Relaxed surfaces of Ni3Ga2Al (P212121)

Miller indices refer to the conventional cell with roughly a = 4.6 Å, b = 4.6 Å, c = 13.9 Å. A slab's termination, or an adsorbate's site, needn't be the most stable one. Unless it was free, the lattice is the bulk crystal's, which may come from another functional.

A (001) slab (4 Al, 8 Ga and 12 Ni atoms), relaxed in RPBE with the first 16 atoms held:
24
Lattice="4.693 0 0 0 4.6945 0 0 0 26.7191" pbc="T T F"
Ga 0.748 1.786 5.849
Ni 1.605 4.123 5.999
Ga 3.912 3.975 6.551
Ni 3.031 1.658 6.735
Ni 0.641 0.681 8.114
Al 1.618 3.068 8.193
Ga 3.064 0.727 9.02
Ni 4.004 3.02 9.093
Ni 1.657 4.021 10.424
Ga 0.718 1.621 10.497
Ni 3.012 1.694 11.433
Al 3.949 3.982 11.373
Ni 0.666 0.695 12.786
Ga 1.606 3.113 12.836
Ga 3.087 0.766 13.727
Ni 4.027 3.042 13.777
Al 0.756 1.65 15.203
Ni 1.716 4.034 15.173
Ga 4.028 3.98 16.011
Ni 3.026 1.679 16.103
Ni 0.733 0.677 17.476
Ga 1.619 3.021 17.761
Ni 4.001 2.895 18.232
Al 3.116 0.544 18.292

A (001) slab with CO added as an adsorbate (8 Al, 1 C, 16 Ga, 24 Ni and 1 O atoms), relaxed in RPBE with the first 32 atoms held:
50
Lattice="4.693 4.6945 0 -4.693 4.6945 0 0 0 26.7191" pbc="T T F"
Ga 0.748 1.786 5.849
Ga 0.748 6.481 5.849
Ni -3.088 4.123 5.999
Ni 1.605 4.123 5.999
Ga -0.781 3.975 6.551
Ga 3.912 3.975 6.551
Ni -1.662 6.353 6.735
Ni 3.031 6.353 6.735
Ni 0.641 0.681 8.114
Ni 0.641 5.376 8.114
Al 1.618 3.068 8.193
Al 1.618 7.762 8.193
Ga -1.629 5.421 9.02
Ga 3.064 5.421 9.02
Ni -0.69 3.02 9.093
Ni -0.69 7.715 9.093
Ni -3.036 4.021 10.424
Ni 1.657 4.021 10.424
Ga 0.718 1.621 10.497
Ga 0.718 6.315 10.497
Ni -1.681 1.694 11.433
Al -0.744 3.982 11.373
Al 3.949 3.982 11.373
Ni -1.681 6.388 11.433
Ni 0.666 0.695 12.786
Ga -3.087 3.113 12.836
Ga 1.606 3.113 12.836
Ni 0.666 5.389 12.786
Ga -1.606 5.46 13.727
Ga 3.087 5.46 13.727
Ni -0.666 3.042 13.777
Ni -0.666 7.736 13.777
Al 0.753 1.635 15.196
Ni -2.988 4.03 15.161
Ni 1.711 4.032 15.163
Al 0.742 6.333 15.193
Ga -0.691 3.968 16.011
Ni 3.009 6.361 16.091
Ga -0.675 8.624 16.064
Ni -1.667 6.377 16.16
Ni -3.991 5.377 17.459
Ni 0.697 5.362 17.46
Ga 1.562 3.015 17.736
Ga 1.549 7.711 17.722
Ni -0.748 2.879 18.234
Al -1.621 5.208 18.318
Al 3.078 5.24 18.27
Ni -0.77 7.533 18.474
C -0.765 7.512 20.249
O -0.733 7.523 21.409

A (001) slab with CO added as an adsorbate (8 Al, 1 C, 16 Ga, 24 Ni and 1 O atoms), relaxed in RPBE with the first 32 atoms held:
50
Lattice="4.693 4.6945 0 -4.693 4.6945 0 0 0 26.7191" pbc="T T F"
Al -1.603 5.24 5.933
Al 3.09 5.24 5.933
Ni -0.72 2.895 5.998
Ni -0.72 7.59 5.998
Ga 1.59 3.026 6.482
Ga 1.59 7.72 6.482
Ni -3.985 5.374 6.752
Ni 0.708 5.374 6.752
Ni -1.688 6.37 8.123
Ni 3.005 6.37 8.123
Ga -0.695 3.976 8.214
Ga -0.695 8.671 8.214
Al 0.744 1.635 9.028
Al 0.744 6.33 9.028
Ni -3.012 4.041 9.088
Ni 1.681 4.041 9.088
Ni -0.666 3.042 10.442
Ni -0.666 7.736 10.442
Ga -1.606 5.46 10.492
Ga 3.087 5.46 10.492
Ni 0.666 0.695 11.433
Ga -3.087 3.113 11.383
Ga 1.606 3.113 11.383
Ni 0.666 5.389 11.433
Ni -1.681 1.694 12.786
Al -0.744 3.982 12.846
Al 3.949 3.982 12.846
Ni -1.681 6.388 12.786
Ga 0.718 1.621 13.722
Ga 0.718 6.315 13.722
Ni -3.036 4.021 13.795
Ni 1.657 4.021 13.795
Ni -0.67 3.028 15.145
Ni -0.678 7.721 15.148
Ga -1.615 5.417 15.198
Ga 3.058 5.418 15.196
Al -3.073 3.077 16.025
Ni 0.638 0.686 16.089
Al 1.628 3.103 16.073
Ni 0.658 5.362 16.167
Ni -1.669 1.677 17.466
Ni -1.67 6.349 17.468
Ga -0.798 3.987 17.684
Ga 3.865 3.987 17.66
Ni -3.112 4.141 18.224
Ga 0.731 1.776 18.332
Ga 0.726 6.527 18.375
Ni 1.559 4.192 18.475
C 1.645 4.217 20.258
O 1.731 4.197 21.414
